Relaxed structures from a DFT study of the Li adatom on Li-terminated L12 Al3Li(100)

They can include metastable forms and reference structures, such as a clean host or a free molecule. Learned potentials proposed many of the starting structures, and made any amorphous part.

A slab (Al56Li25), relaxed in r2SCAN with the first 32 atoms held:
81
Lattice="8.0019 -8.0019 0 8.0019 8.0019 0 0 0 23" pbc="T T F"
Al 6.002 -6.002 6.5
Li 4.001 -4.001 6.5
Li 8.002 -4.001 6.5
Al 2.001 -2.001 6.5
Al 6.002 -2.001 6.5
Al 10.002 -2.001 6.5
Li 0 0 6.5
Li 4.001 0 6.5
Li 8.002 0 6.5
Li 12.003 0 6.5
Al 2.001 2.001 6.5
Al 6.002 2.001 6.5
Al 10.002 2.001 6.5
Li 4.001 4.001 6.5
Li 8.002 4.001 6.5
Al 6.002 6.002 6.5
Al 8.002 -6.002 8.501
Al 6.002 -4.001 8.501
Al 10.002 -4.001 8.501
Al 4.001 -2.001 8.501
Al 8.002 -2.001 8.501
Al 12.003 -2.001 8.501
Al 2.001 0 8.501
Al 6.002 0 8.501
Al 10.002 0 8.501
Al 14.003 0 8.501
Al 4.001 2.001 8.501
Al 8.002 2.001 8.501
Al 12.003 2.001 8.501
Al 6.002 4.001 8.501
Al 10.002 4.001 8.501
Al 8.002 6.002 8.501
Li 4.008 -4.001 10.526
Li 8.001 -4.001 10.514
Li 4.007 -0.007 10.522
Li 7.995 0.007 10.521
Li 12.009 0.007 10.521
Li 4.001 4.001 10.514
Li 7.994 4.001 10.526
Li 7.995 7.995 10.522
Al 6.013 -5.987 10.58
Al 6.013 -2.015 10.58
Al 10.002 -1.998 10.567
Al 2 1.998 10.567
Al 5.989 2.015 10.58
Al 10.002 2.012 10.558
Al 5.989 5.987 10.58
Al 10.002 5.99 10.558
Al 10.001 -4.001 12.546
Al 8.004 -5.992 12.596
Al 6.041 -4.001 12.644
Al 4.013 -2.014 12.581
Al 8.004 -2.01 12.596
Al 11.999 -2.009 12.596
Al 2 -0.026 12.566
Al 6 0 12.58
Al 10.001 0.027 12.566
Al 14.002 0 12.58
Al 3.997 2.01 12.596
Al 7.988 2.014 12.582
Al 12.015 2.013 12.582
Al 5.96 4.001 12.644
Al 10.002 4.001 12.594
Al 7.988 5.988 12.581
Al 3.999 -4.001 14.435
Al 4.009 -0.021 14.416
Al 7.992 0.021 14.416
Al 12.011 0.021 14.416
Al 8.001 4.001 14.435
Al 7.991 7.981 14.416
Al 8.1 -4.001 14.497
Al 11.902 -4.001 14.497
Li 10.001 -1.881 14.656
Li 1.999 1.88 14.658
Li 10.001 2.003 14.848
Li 10.001 5.999 14.849
Li 6.021 -5.995 14.857
Li 6.021 -2.008 14.857
Li 13.981 -2.008 14.857
Li 5.979 2.008 14.857
Li 10.002 -3.999 16.614

A slab (Al56Li25), relaxed in r2SCAN with the first 32 atoms held:
81
Lattice="8.0019 -8.0019 0 8.0019 8.0019 0 0 0 23" pbc="T T F"
Al 6.002 -6.002 6.5
Li 4.001 -4.001 6.5
Li 8.002 -4.001 6.5
Al 2.001 -2.001 6.5
Al 6.002 -2.001 6.5
Al 10.002 -2.001 6.5
Li 0 0 6.5
Li 4.001 0 6.5
Li 8.002 0 6.5
Li 12.003 0 6.5
Al 2.001 2.001 6.5
Al 6.002 2.001 6.5
Al 10.002 2.001 6.5
Li 4.001 4.001 6.5
Li 8.002 4.001 6.5
Al 6.002 6.002 6.5
Al 8.002 -6.002 8.501
Al 6.002 -4.001 8.501
Al 10.002 -4.001 8.501
Al 4.001 -2.001 8.501
Al 8.002 -2.001 8.501
Al 12.003 -2.001 8.501
Al 2.001 0 8.501
Al 6.002 0 8.501
Al 10.002 0 8.501
Al 14.003 0 8.501
Al 4.001 2.001 8.501
Al 8.002 2.001 8.501
Al 12.003 2.001 8.501
Al 6.002 4.001 8.501
Al 10.002 4.001 8.501
Al 8.002 6.002 8.501
Li 8.002 -4.002 10.514
Li 4.008 -0.008 10.521
Li 8.002 -0.009 10.526
Li 11.996 -0.008 10.521
Li 4.008 4.005 10.521
Li 8.002 4.007 10.526
Li 11.995 4.006 10.521
Li 8.002 8 10.514
Al 6.016 -2.015 10.58
Al 9.988 -2.015 10.58
Al 2.003 1.998 10.567
Al 6.013 1.998 10.558
Al 9.991 1.998 10.558
Al 14 1.998 10.567
Al 6.016 6.012 10.58
Al 9.988 6.012 10.58
Al 8.002 -6.006 12.545
Al 6.01 -4.008 12.596
Al 9.994 -4.008 12.596
Al 4.001 -2.005 12.58
Al 8.002 -2.046 12.643
Al 12.003 -2.005 12.58
Al 1.992 -0.001 12.596
Al 6.015 -0.017 12.581
Al 9.989 -0.017 12.581
Al 14.012 -0.001 12.596
Al 4.028 1.997 12.566
Al 8.002 1.997 12.594
Al 11.975 1.997 12.566
Al 6.015 4.011 12.581
Al 9.989 4.011 12.581
Al 8.002 6.039 12.644
Al 4.022 -0.014 14.416
Al 8.002 -0.006 14.435
Al 11.982 -0.014 14.416
Al 4.022 4.005 14.416
Al 8.002 3.997 14.435
Al 11.982 4.005 14.416
Al 8.002 -7.906 14.497
Al 8.002 -4.106 14.496
Li 2.12 1.997 14.655
Li 13.884 1.997 14.655
Li 6.005 1.996 14.848
Li 9.999 1.996 14.848
Li 1.994 -1.983 14.856
Li 6.008 -2.026 14.857
Li 9.995 -2.027 14.857
Li 14.01 -1.983 14.856
Li 8.002 -6.008 16.614
